Relaxed structures from a DFT study of these cases:
- H2 adsorbed on methylated amorphous SiO2 (a model of SiOCH), with 2.8 Si-CH3 and 1.4 OH per nm², carrying the product of O-H* + Ru(EtCp)2 → O-Ru(EtCp)* + EtCpH
- the reaction Ru(EtCp)* + H2 → RuH(EtCp)* + H* (with that H on an atom that held the fragment) on methylated amorphous SiO2 (a model of SiOCH), with 2.8 Si-CH3 and 1.4 OH per nm², carrying the product of O-H* + Ru(EtCp)2 → O-Ru(EtCp)* + EtCpH
- the reaction Ru(EtCp)* + H2 → RuH* + EtCpH on methylated amorphous SiO2 (a model of SiOCH), with 2.8 Si-CH3 and 1.4 OH per nm², carrying the product of O-H* + Ru(EtCp)2 → O-Ru(EtCp)* + EtCpH

They can include metastable forms and reference structures, such as a clean host or a free molecule. Learned potentials proposed many of the starting structures, and made any amorphous part.

A slab (C11H28O56RuSi29), relaxed in r2SCAN+rVV10 with the first 34 atoms held:
125
Lattice="12.0481 0 0 -0.1842 12.0409 0 0 0 30" pbc="T T F"
H 6.495 8.504 6
H 1.397 2.37 6.221
H 5.891 4.253 6.189
H 11.44 11.547 6.235
O 0.269 11.591 6.618
O 0.771 2.226 6.933
O 8.161 3.645 7.092
H 10.633 4.226 7.212
Si 6.606 3.958 7.436
Si 6.571 8.685 7.449
Si 0.771 0.764 7.654
O 7.192 10.182 7.744
H 2.94 4.14 7.884
Si 9.444 3.98 8.027
O 5.941 2.668 8.148
O 7.549 7.546 8.092
O 5.076 8.57 8.086
O 2.237 0.405 8.21
O 6.488 5.182 8.481
O 9.145 0.083 8.704
O 11.695 0.874 8.784
O 9.067 5.368 8.81
O 3.884 10.753 8.875
O 9.703 2.679 8.951
Si 7.654 6.183 8.968
Si 7.948 10.878 9.001
Si 3.326 0.06 9.346
Si 10.2 1.178 9.301
Si 4.285 9.267 9.312
O 8.806 9.659 9.647
O 2.968 8.441 9.835
O 6.863 11.426 10.101
O 5.329 9.28 10.562
O 2.308 11.819 10.685
Si 3.018 4.3 9.332
O 3.014 5.896 9.465
O 4.472 1.165 9.662
Si 5.369 2.514 9.672
O 4.387 3.747 9.989
O 1.807 3.612 10.165
O 7.299 6.467 10.512
Si 2.85 7.023 10.58
O 6.532 2.623 10.82
O 10.32 1.084 10.903
Si 9.203 9.478 11.212
O 1.41 6.79 11.293
O 11.726 3.252 11.537
O 10.68 10.027 11.473
O 4.136 7.029 11.582
Si 1.294 3.319 11.676
O 9.018 7.963 11.719
Si 7.096 11.465 11.713
Si 10.464 2.326 11.932
O 9.04 3.154 11.866
Si 7.671 7.089 11.948
Si 4.97 8.398 11.914
Si 7.582 2.41 12.045
Si 1.999 0.302 12.128
O 7.933 0.843 12.069
O 8.173 10.344 12.096
O 1.978 1.938 12.223
O 0.305 11.854 12.315
O 6.408 7.964 12.518
O 1.662 4.578 12.667
O 5.862 11.261 12.739
Si 1.139 6.131 12.757
Si 11.431 10.623 12.773
O 3.973 9.242 12.863
O 7.985 5.946 13.021
O 11.671 6.156 13.34
O 0.304 9.384 13.255
O 2.732 11.615 13.253
O 10.755 1.824 13.421
O 7.09 2.751 13.554
H 9.247 3.884 13.78
O 1.909 7.175 13.755
Si 3.35 10.276 13.944
O 10.395 11.243 13.865
Si 1.121 8.5 14.337
Si 5.972 11.236 14.402
Si 10.357 0.699 14.525
O 9.179 4.3 14.649
Si 8.479 5.775 14.565
H 7.072 9.1 14.691
H 8.277 10.381 14.738
O 6.24 0.715 14.931
O 8.799 1.005 14.862
Si 7.402 1.85 14.921
Si 11.256 6.531 14.911
O 9.665 6.847 14.926
O 2.267 9.501 14.883
O 4.525 10.721 14.937
C 7.27 10.112 15.047
H 3.323 0.963 15.262
H 2.273 3.446 15.355
H 6.224 5.404 15.432
O 0.014 7.905 15.355
H 11.542 4.207 15.719
C 7.068 6.036 15.711
H 6.743 7.077 15.652
O 11.281 0.831 15.82
C 2.91 1.442 16.136
C 11.806 5.207 16.061
H 7.224 10.11 16.139
C 2.356 2.762 16.187
H 0.844 5.275 16.162
C 7.227 2.753 16.508
H 6.275 3.282 16.562
Ru 0.879 1.363 16.669
H 8.04 3.446 16.699
H 7.332 5.828 16.748
H 2.934 10.833 17.024
H 11.375 5.355 17.054
H 7.224 1.995 17.297
C 2.799 0.85 17.439
H 5.168 11.919 17.396
C 1.907 2.99 17.531
C 3.084 11.536 17.845
H 1.406 3.873 17.894
C 4.565 11.565 18.233
C 2.19 1.82 18.292
H 4.911 10.567 18.508
H 2.48 11.184 18.686
H 4.921 0.192 19.08
H 1.921 1.658 19.326

A slab (C11H30O56RuSi29), relaxed in r2SCAN+rVV10 with the first 34 atoms held:
127
Lattice="12.0481 0 0 -0.1842 12.0409 0 0 0 30" pbc="T T F"
H 6.495 8.504 6
H 1.397 2.37 6.221
H 5.891 4.253 6.189
H 11.44 11.547 6.236
O 0.269 11.59 6.618
O 0.771 2.226 6.933
O 8.161 3.645 7.092
H 10.634 4.226 7.212
Si 6.606 3.958 7.436
Si 6.571 8.685 7.449
Si 0.771 0.764 7.654
O 7.192 10.182 7.744
H 2.94 4.14 7.884
Si 9.444 3.98 8.027
O 5.941 2.668 8.148
O 7.549 7.546 8.092
O 5.076 8.57 8.086
O 2.237 0.405 8.21
O 6.488 5.182 8.481
O 9.145 0.083 8.704
O 11.695 0.874 8.784
O 9.067 5.368 8.81
O 3.884 10.753 8.875
O 9.703 2.679 8.951
Si 7.654 6.183 8.968
Si 7.948 10.878 9.001
Si 3.326 0.06 9.347
Si 10.2 1.178 9.301
Si 4.285 9.267 9.312
O 8.806 9.659 9.647
O 2.968 8.441 9.835
O 6.863 11.426 10.101
O 5.329 9.28 10.562
O 2.308 11.819 10.685
Si 3.016 4.3 9.332
O 3.009 5.895 9.465
O 4.472 1.165 9.663
Si 5.367 2.515 9.671
O 4.386 3.747 9.989
O 1.807 3.605 10.162
O 7.303 6.467 10.513
Si 2.849 7.023 10.581
O 6.536 2.621 10.813
O 10.321 1.086 10.905
Si 9.201 9.478 11.213
O 1.41 6.792 11.294
O 11.73 3.255 11.542
O 10.677 10.034 11.478
O 4.14 7.026 11.577
Si 1.301 3.319 11.676
O 9.017 7.965 11.721
Si 7.092 11.463 11.714
Si 10.467 2.334 11.925
O 9.039 3.152 11.872
Si 4.969 8.397 11.915
Si 7.577 2.41 12.043
Si 7.671 7.088 11.951
Si 2.005 0.3 12.131
O 7.93 0.842 12.077
O 8.178 10.351 12.097
O 1.979 1.935 12.221
O 0.308 11.855 12.32
O 6.409 7.967 12.517
O 1.67 4.58 12.66
O 5.858 11.25 12.734
Si 1.14 6.13 12.758
Si 11.44 10.619 12.774
O 3.967 9.235 12.863
O 7.982 5.946 13.024
O 2.734 11.604 13.248
O 11.672 6.149 13.34
O 0.296 9.378 13.264
O 10.761 1.823 13.42
O 7.072 2.759 13.544
H 9.229 3.896 13.768
O 1.91 7.173 13.755
Si 3.347 10.267 13.949
O 10.413 11.254 13.882
Si 1.119 8.491 14.346
Si 5.964 11.23 14.399
Si 10.306 0.703 14.488
O 9.152 4.286 14.648
Si 8.471 5.774 14.572
H 7.07 9.102 14.705
H 8.277 10.377 14.735
O 6.228 0.712 14.91
O 8.778 1.028 14.871
Si 7.36 1.868 14.919
Si 11.257 6.515 14.917
O 9.665 6.836 14.922
O 2.26 9.498 14.884
O 4.527 10.704 14.936
C 7.27 10.117 15.049
H 3.246 0.996 15.197
H 2.356 3.527 15.262
H 6.211 5.423 15.439
O 0.011 7.894 15.357
H 11.533 4.189 15.706
C 7.063 6.044 15.718
H 6.748 7.088 15.665
O 11.215 0.847 15.84
C 2.945 1.541 16.076
C 2.483 2.879 16.119
H 0.843 5.235 16.141
C 11.805 5.186 16.053
H 7.226 10.125 16.141
C 7.175 2.759 16.507
H 6.222 3.29 16.549
H 10.8 1.157 16.676
H 7.987 3.449 16.717
H 7.326 5.831 16.754
Ru 0.922 1.689 16.969
H 11.392 5.318 17.056
H 2.845 10.968 17.051
H 7.151 1.998 17.291
C 2.868 1.015 17.413
H 5.163 11.922 17.356
C 2.216 3.237 17.497
C 3.066 11.682 17.847
H 1.884 4.198 17.858
H 11.666 1.845 18.036
C 4.554 11.612 18.206
C 2.484 2.087 18.298
H 4.84 10.596 18.484
H 2.462 11.398 18.713
H 4.968 0.232 19.044
H 2.376 2.01 19.369

A slab (C11H28O56RuSi29), relaxed in r2SCAN+rVV10 with the first 34 atoms held:
125
Lattice="12.0481 0 0 -0.1842 12.0409 0 0 0 30" pbc="T T F"
H 6.495 8.504 6
H 1.397 2.37 6.221
H 5.891 4.253 6.189
H 11.44 11.547 6.235
O 0.269 11.591 6.618
O 0.771 2.226 6.933
O 8.161 3.645 7.092
H 10.633 4.226 7.212
Si 6.606 3.958 7.436
Si 6.571 8.685 7.449
Si 0.771 0.764 7.654
O 7.192 10.182 7.744
H 2.94 4.14 7.884
Si 9.444 3.98 8.027
O 5.941 2.668 8.148
O 7.549 7.546 8.092
O 5.076 8.57 8.086
O 2.237 0.405 8.21
O 6.488 5.182 8.481
O 9.145 0.083 8.704
O 11.695 0.874 8.784
O 9.067 5.368 8.81
O 3.884 10.753 8.875
O 9.703 2.679 8.951
Si 7.654 6.183 8.968
Si 7.948 10.878 9.001
Si 3.326 0.06 9.346
Si 10.2 1.178 9.301
Si 4.285 9.267 9.312
O 8.806 9.659 9.647
O 2.968 8.441 9.835
O 6.863 11.426 10.101
O 5.329 9.28 10.562
O 2.308 11.819 10.685
Si 3.015 4.297 9.331
O 3.012 5.892 9.466
O 4.473 1.164 9.662
Si 5.368 2.514 9.671
O 4.384 3.745 9.99
O 1.803 3.601 10.156
O 7.302 6.464 10.515
Si 2.849 7.023 10.578
O 6.535 2.626 10.813
O 10.322 1.085 10.903
Si 9.204 9.479 11.212
O 1.407 6.793 11.287
O 11.726 3.254 11.543
O 10.684 10.022 11.472
O 4.135 7.029 11.581
Si 1.296 3.316 11.67
O 9.019 7.965 11.719
Si 7.094 11.465 11.714
Si 10.466 2.326 11.934
O 9.04 3.153 11.87
Si 4.97 8.398 11.914
Si 7.58 2.411 12.04
Si 7.674 7.09 11.95
Si 2 0.297 12.13
O 7.932 0.845 12.065
O 8.174 10.346 12.095
O 1.973 1.932 12.219
O 0.31 11.839 12.326
O 6.408 7.963 12.518
O 1.678 4.578 12.649
Si 1.151 6.126 12.749
O 5.862 11.263 12.742
Si 11.426 10.613 12.78
O 3.974 9.246 12.861
O 7.996 5.958 13.031
O 11.686 6.14 13.343
O 0.281 9.369 13.281
O 2.735 11.62 13.26
O 10.754 1.818 13.424
O 7.077 2.755 13.544
O 1.922 7.174 13.742
H 9.226 3.879 13.764
Si 3.352 10.278 13.945
O 10.38 11.239 13.859
Si 1.127 8.486 14.342
Si 5.965 11.246 14.407
Si 10.335 0.693 14.518
O 9.167 4.283 14.639
Si 8.494 5.772 14.572
H 7.061 9.114 14.701
H 8.274 10.387 14.727
O 8.778 1.003 14.845
O 6.218 0.728 14.929
Si 7.386 1.856 14.912
Si 11.288 6.494 14.921
O 9.697 6.817 14.948
O 2.269 9.495 14.879
O 4.525 10.715 14.943
C 7.269 10.127 15.049
H 6.223 5.462 15.427
O 0.048 7.864 15.375
H 3.295 1.292 15.53
H 11.457 4.171 15.749
C 7.091 6.052 15.724
H 6.808 7.106 15.696
O 11.239 0.814 15.828
H 0.875 5.117 16.076
C 11.831 5.149 16.051
H 7.236 10.131 16.142
C 2.861 1.186 16.514
C 7.229 2.764 16.498
H 6.316 3.358 16.533
H 8.082 3.404 16.706
H 7.347 5.803 16.754
H 2.734 11.012 16.848
Ru 0.808 0.893 16.861
H 2.304 3.284 17.066
H 11.488 5.353 17.067
C 2.487 11.995 17.217
H 7.158 2.008 17.284
C 2.346 2.24 17.336
C 2.049 0.253 18.462
C 1.838 1.665 18.55
H 11.669 3.336 18.579
H 1.025 4.367 18.852
H 1.54 11.572 19.197
C 0.391 3.602 19.304
C 1.198 2.373 19.699
H 0.559 1.66 20.228
H 11.955 4.044 20.176
H 1.986 2.66 20.407

A slab (C4H20O56RuSi29), relaxed in r2SCAN+rVV10 with the first 34 atoms held:
110
Lattice="12.0481 0 0 -0.1842 12.0409 0 0 0 30" pbc="T T F"
H 6.495 8.504 6
H 1.397 2.37 6.221
H 5.891 4.253 6.189
H 11.44 11.547 6.235
O 0.269 11.591 6.618
O 0.771 2.226 6.933
O 8.161 3.645 7.092
H 10.633 4.226 7.212
Si 6.606 3.958 7.436
Si 6.571 8.685 7.449
Si 0.771 0.764 7.654
O 7.192 10.182 7.744
H 2.94 4.14 7.884
Si 9.444 3.98 8.027
O 5.941 2.668 8.148
O 7.549 7.546 8.092
O 5.076 8.57 8.086
O 2.237 0.405 8.21
O 6.488 5.182 8.481
O 9.145 0.083 8.704
O 11.695 0.874 8.784
O 9.067 5.368 8.81
O 3.884 10.753 8.875
O 9.703 2.679 8.951
Si 7.654 6.183 8.968
Si 7.948 10.878 9.001
Si 3.326 0.06 9.346
Si 10.2 1.178 9.301
Si 4.285 9.267 9.312
O 8.806 9.659 9.647
O 2.968 8.441 9.835
O 6.863 11.426 10.101
O 5.329 9.28 10.562
O 2.308 11.819 10.685
Si 3.027 4.298 9.341
O 3.046 5.898 9.439
O 4.454 1.173 9.649
Si 5.358 2.511 9.668
O 4.411 3.768 9.973
O 1.869 3.611 10.246
O 7.31 6.438 10.524
Si 2.868 7.016 10.558
O 10.305 1.109 10.895
O 6.457 2.571 10.868
O 1.409 6.747 11.223
Si 9.19 9.481 11.224
O 11.641 3.369 11.251
O 4.125 7.041 11.59
O 10.649 10.025 11.576
Si 10.375 2.487 11.738
O 8.93 3.244 11.661
Si 1.173 3.33 11.689
O 9.017 7.959 11.703
Si 7.1 11.486 11.715
Si 4.976 8.404 11.925
Si 7.566 2.41 12.038
Si 7.684 7.076 11.954
Si 1.985 0.26 12.14
O 7.971 0.854 12.07
O 8.146 10.337 12.097
O 1.83 1.913 12.3
O 0.306 11.789 12.286
O 6.411 7.941 12.511
O 1.555 4.595 12.717
Si 1.104 6.194 12.71
O 5.869 11.311 12.744
O 4.022 9.26 12.902
Si 11.383 10.66 12.871
O 8.043 5.983 13.066
O 10.663 2.106 13.255
O 11.63 6.266 13.259
O 2.726 11.6 13.261
O 0.164 9.417 13.489
O 7.223 2.755 13.586
O 1.9 7.238 13.67
H 9.136 3.832 13.848
O 10.419 11.46 13.909
Si 3.386 10.295 13.985
Ru 0.685 2.98 14.193
Si 1.128 8.496 14.409
Si 6.033 11.239 14.406
Si 10.58 0.981 14.468
H 7.199 9.088 14.527
Si 8.512 5.793 14.615
O 9.2 4.309 14.681
H 8.32 10.427 14.787
Si 11.327 6.436 14.886
O 2.305 9.487 14.901
O 4.565 10.796 14.947
O 6.492 0.678 14.958
O 9.068 1.23 15.034
Si 7.568 1.889 14.985
H 2.032 3.174 14.953
H 11.479 4.019 15.042
O 9.753 6.779 15.044
C 7.314 10.064 14.995
O 11.892 1.399 15.266
H 6.234 5.496 15.446
O 0.143 7.724 15.451
H 0.995 4.881 15.722
C 11.954 4.856 15.666
C 7.094 6.1 15.737
H 6.804 7.15 15.67
H 7.205 9.951 16.077
C 7.225 2.81 16.533
H 6.266 3.326 16.489
H 11.583 4.633 16.668
H 8.006 3.518 16.792
H 7.335 5.886 16.778
H 7.157 2.066 17.33

A slab (C4H20O56RuSi29), relaxed in r2SCAN+rVV10 with the first 34 atoms held:
110
Lattice="12.0481 0 0 -0.1842 12.0409 0 0 0 30" pbc="T T F"
H 6.495 8.504 6
H 1.397 2.37 6.221
H 5.891 4.253 6.189
H 11.44 11.547 6.236
O 0.269 11.59 6.618
O 0.771 2.226 6.933
O 8.161 3.645 7.092
H 10.634 4.226 7.212
Si 6.606 3.958 7.436
Si 6.571 8.685 7.449
Si 0.771 0.764 7.654
O 7.192 10.182 7.744
H 2.94 4.14 7.884
Si 9.444 3.98 8.027
O 5.941 2.668 8.148
O 7.549 7.546 8.092
O 5.076 8.57 8.086
O 2.237 0.405 8.21
O 6.488 5.182 8.481
O 9.145 0.083 8.704
O 11.695 0.874 8.784
O 9.067 5.368 8.81
O 3.884 10.753 8.875
O 9.703 2.679 8.951
Si 7.654 6.183 8.968
Si 7.948 10.878 9.001
Si 3.326 0.06 9.347
Si 10.2 1.178 9.301
Si 4.285 9.267 9.312
O 8.806 9.659 9.647
O 2.968 8.441 9.835
O 6.863 11.426 10.101
O 5.329 9.28 10.562
O 2.308 11.819 10.685
Si 3.02 4.293 9.326
O 3.016 5.889 9.458
O 4.471 1.164 9.66
Si 5.366 2.513 9.668
O 4.387 3.747 9.99
O 1.808 3.581 10.137
O 7.305 6.46 10.517
Si 2.85 7.019 10.567
O 6.532 2.622 10.808
O 10.326 1.096 10.905
Si 9.196 9.487 11.219
O 1.395 6.785 11.254
O 11.721 3.282 11.509
O 10.664 10.037 11.529
Si 1.294 3.303 11.649
O 4.13 7.027 11.577
O 9.016 7.969 11.715
Si 7.083 11.469 11.717
Si 10.46 2.359 11.908
O 9.025 3.167 11.858
Si 7.671 7.096 11.948
Si 4.963 8.398 11.916
Si 7.57 2.409 12.036
Si 2 0.277 12.138
O 7.934 0.846 12.059
O 8.158 10.345 12.099
O 1.942 1.913 12.208
O 0.321 11.795 12.356
O 6.402 7.959 12.515
O 1.695 4.568 12.616
Si 1.155 6.11 12.712
O 5.851 11.273 12.742
Si 11.408 10.609 12.846
O 3.971 9.239 12.867
O 8.009 5.977 13.039
O 11.689 6.088 13.318
O 2.736 11.601 13.263
O 10.769 1.874 13.405
O 0.186 9.327 13.39
O 7.063 2.76 13.535
H 9.149 3.866 13.727
O 1.918 7.162 13.699
O 10.402 11.291 13.935
Si 3.349 10.265 13.964
Si 1.125 8.44 14.369
Si 5.957 11.247 14.41
Si 10.342 0.764 14.533
O 9.139 4.264 14.608
Si 8.482 5.762 14.579
H 7.091 9.127 14.67
H 8.278 10.425 14.741
O 8.779 1.045 14.83
O 6.223 0.727 14.927
Si 7.37 1.871 14.914
Si 11.308 6.401 14.897
O 2.26 9.465 14.877
O 9.733 6.743 14.994
C 7.274 10.136 15.042
O 4.528 10.701 14.95
H 6.208 5.5 15.432
O 0.113 7.709 15.415
H 0.858 4.687 15.593
Ru 0.043 2.818 15.7
C 7.089 6.069 15.73
H 6.829 7.129 15.704
O 11.283 1.065 15.799
H 10.98 4.126 15.885
C 11.871 4.945 15.963
H 7.224 10.117 16.133
C 7.209 2.78 16.497
H 6.3 3.38 16.529
H 8.068 3.408 16.716
H 7.338 5.814 16.761
H 11.961 5.26 17.005
H 0.519 2.836 17.169
H 7.128 2.023 17.28

A slab (C4H20O56RuSi29, net moment 2 μB), relaxed in r2SCAN+rVV10 with the first 34 atoms held:
110
Lattice="12.0481 0 0 -0.1842 12.0409 0 0 0 30" pbc="T T F"
H 6.495 8.504 6
H 1.397 2.37 6.221
H 5.891 4.253 6.189
H 11.44 11.547 6.236
O 0.269 11.59 6.618
O 0.771 2.226 6.933
O 8.161 3.645 7.092
H 10.634 4.226 7.212
Si 6.606 3.958 7.436
Si 6.571 8.685 7.449
Si 0.771 0.764 7.654
O 7.192 10.182 7.744
H 2.94 4.14 7.884
Si 9.444 3.98 8.027
O 5.941 2.668 8.148
O 7.549 7.546 8.092
O 5.076 8.57 8.086
O 2.237 0.405 8.21
O 6.488 5.182 8.481
O 9.145 0.083 8.704
O 11.695 0.874 8.784
O 9.067 5.368 8.81
O 3.884 10.753 8.875
O 9.703 2.679 8.951
Si 7.654 6.183 8.968
Si 7.948 10.878 9.001
Si 3.326 0.06 9.347
Si 10.2 1.178 9.301
Si 4.285 9.267 9.312
O 8.806 9.659 9.647
O 2.968 8.441 9.835
O 6.863 11.426 10.101
O 5.329 9.28 10.562
O 2.308 11.819 10.685
Si 3.004 4.304 9.33
O 2.991 5.898 9.476
O 4.471 1.167 9.663
Si 5.359 2.522 9.669
O 4.373 3.752 9.984
O 1.792 3.607 10.152
O 7.317 6.461 10.519
Si 2.844 7.029 10.59
O 6.521 2.657 10.814
O 10.321 1.085 10.9
Si 9.204 9.495 11.217
O 1.406 6.803 11.317
O 11.725 3.265 11.545
O 10.677 10.048 11.493
O 4.134 7.035 11.587
Si 1.296 3.318 11.669
O 9.022 7.98 11.728
Si 7.09 11.479 11.714
O 9.037 3.176 11.837
Si 10.455 2.339 11.91
Si 4.974 8.401 11.921
O 7.915 0.869 12.037
Si 7.576 2.435 12.027
Si 7.687 7.089 11.954
Si 2.011 0.302 12.133
O 8.18 10.369 12.098
O 1.975 1.937 12.21
O 0.318 11.851 12.33
O 6.413 7.95 12.52
O 1.68 4.576 12.655
O 5.866 11.27 12.745
Si 1.165 6.124 12.778
Si 11.447 10.622 12.795
O 3.985 9.25 12.873
O 8.04 5.95 13.028
O 0.305 9.361 13.251
O 2.749 11.623 13.252
O 10.714 1.822 13.398
O 11.71 6.109 13.414
O 7.112 2.791 13.545
H 9.266 3.844 13.738
O 1.93 7.173 13.771
O 10.447 11.238 13.926
Si 3.365 10.293 13.957
Si 1.148 8.509 14.34
Si 5.962 11.264 14.413
Si 10.318 0.7 14.523
O 9.337 4.29 14.595
Si 8.545 5.743 14.56
O 8.726 0.928 14.747
H 8.269 10.365 14.703
H 7.016 9.128 14.779
O 6.18 0.758 14.906
Si 7.382 1.839 14.888
O 2.274 9.517 14.882
Si 11.298 6.548 14.959
O 9.703 6.823 14.978
O 4.536 10.717 14.953
C 7.268 10.151 15.067
H 6.295 5.293 15.409
O 0.05 7.917 15.375
C 7.126 5.935 15.705
H 6.783 6.971 15.652
O 11.144 1.051 15.837
H 0.56 4.577 15.796
Ru 11.537 2.977 15.979
C 11.831 5.285 16.223
H 7.269 10.206 16.158
C 7.335 2.72 16.496
H 6.407 3.275 16.631
H 0.821 2.672 16.738
H 8.181 3.383 16.654
H 10.965 4.771 16.708
H 7.384 5.723 16.742
H 0.312 5.767 17.047
H 7.366 1.942 17.264
